Relaxed surfaces of Bi2S2Se (Pnma)

Miller indices refer to the conventional cell with roughly a = 11.9 Å, b = 4.0 Å, c = 11.4 Å. A slab's termination, or an adsorbate's site, needn't be the most stable one. Unless it was free, the lattice is the bulk crystal's, which may come from another functional.

A (100) slab (8 Bi, 8 S and 4 Se atoms), relaxed in r2SCAN with the first 6 atoms held:
20
Lattice="4.0469 0 0 0 11.2788 0 0 0 25.5599" pbc="T T F"
S 3.035 0.63 11.203
Bi 3.035 5.31 11.622
Se 1.012 3.453 12.392
Se 3.035 9.093 13.168
Bi 1.012 10.949 13.938
S 1.012 6.269 14.357
Se 3.035 7.79 7.128
Bi 1.012 6.081 8.064
S 1.012 10.756 8.263
S 3.035 4.16 9.295
Bi 3.035 9.514 9.418
Bi 1.012 1.959 10.052
S 1.012 7.126 10.373
S 3.035 1.487 15.187
Bi 3.035 7.599 15.508
Bi 1.012 3.875 16.142
S 1.012 9.8 16.265
S 3.035 5.116 17.297
Bi 3.035 0.441 17.496
Se 1.012 2.15 18.431
